Relaxed structures: P6/mmm LaZn5(10-10) on P-31m BaSb2O6(10-12)

5 cells of LaZn5(10-10) on 2 of BaSb2O6(10-12), with [1-210] along [1-210]; the film is strained by +3.8% and −1.8% in the plane and −0.8% along its normal. The learned potential PET-MAD placed the film on the substrate, for up to three pairs of terminations. DFT then relaxed up to 6 Å on each side of the interface, with the rest of the substrate held and the rest of the film rigid, and the same atoms of each slab alone.

The strained slab of P6/mmm LaZn5(10-10) alone (15 La and 75 Zn atoms), relaxed in r2SCAN+rVV10:
90
Lattice="5.3134 0 0 0 21.7122 0 0 0 25.6" pbc="T T F"
Zn 2.981 2.284 6.68
Zn 2.981 6.626 6.68
Zn 2.981 10.969 6.68
Zn 2.981 15.311 6.679
Zn 2.981 19.653 6.68
Zn 0.324 2.284 7.19
Zn 0.324 6.626 7.191
Zn 0.324 10.969 7.192
Zn 0.324 15.311 7.189
Zn 0.324 19.654 7.192
Zn 1.651 0.113 7.395
Zn 4.311 0.113 7.395
Zn 1.651 4.455 7.395
Zn 4.311 4.455 7.396
Zn 1.651 8.798 7.395
Zn 4.311 8.797 7.396
Zn 1.651 13.14 7.395
Zn 4.311 13.14 7.395
Zn 1.651 17.482 7.395
Zn 4.311 17.482 7.395
Zn 0.325 0.115 9.649
La 2.982 2.286 9.628
Zn 0.326 4.458 9.649
La 2.982 6.628 9.628
Zn 0.326 8.8 9.649
La 2.982 10.971 9.628
Zn 0.325 13.142 9.649
La 2.982 15.313 9.628
Zn 0.325 17.485 9.649
La 2.982 19.656 9.628
Zn 0.325 2.287 11.203
Zn 0.326 6.63 11.203
Zn 0.326 10.972 11.203
Zn 0.325 15.314 11.202
Zn 0.326 19.657 11.203
Zn 1.654 0.117 11.965
Zn 4.311 0.115 11.964
Zn 1.654 4.459 11.965
Zn 4.311 4.458 11.964
Zn 1.654 8.802 11.965
Zn 4.311 8.8 11.964
Zn 1.654 13.144 11.965
Zn 4.311 13.142 11.964
Zn 1.654 17.487 11.965
Zn 4.311 17.485 11.964
Zn 2.98 2.289 12.735
Zn 2.98 6.632 12.735
Zn 2.98 10.974 12.735
Zn 2.98 15.317 12.735
Zn 2.98 19.659 12.735
Zn 2.984 0.116 14.241
Zn 2.984 4.458 14.241
Zn 2.984 8.8 14.241
Zn 2.984 13.143 14.241
Zn 2.984 17.485 14.241
La 0.323 2.286 14.253
La 0.323 6.628 14.253
La 0.323 10.971 14.253
La 0.323 15.313 14.253
La 0.323 19.656 14.253
Zn 2.979 2.287 15.787
Zn 2.979 6.63 15.787
Zn 2.979 10.972 15.787
Zn 2.979 15.315 15.787
Zn 2.979 19.657 15.787
Zn 1.679 0.115 16.538
Zn 1.679 4.458 16.538
Zn 1.679 8.8 16.538
Zn 1.679 13.142 16.538
Zn 1.679 17.485 16.538
Zn 4.274 0.116 16.551
Zn 4.274 4.458 16.551
Zn 4.274 8.8 16.551
Zn 4.274 13.143 16.551
Zn 4.274 17.485 16.551
Zn 0.33 2.288 17.323
Zn 0.33 6.631 17.323
Zn 0.33 10.973 17.323
Zn 0.33 15.316 17.323
Zn 0.33 19.658 17.323
Zn 0.321 0.116 18.747
Zn 0.321 4.458 18.747
Zn 0.321 8.801 18.747
Zn 0.321 13.143 18.747
Zn 0.321 17.486 18.747
La 2.986 2.286 18.862
La 2.986 6.629 18.862
La 2.986 10.971 18.862
La 2.986 15.314 18.862
La 2.986 19.656 18.862
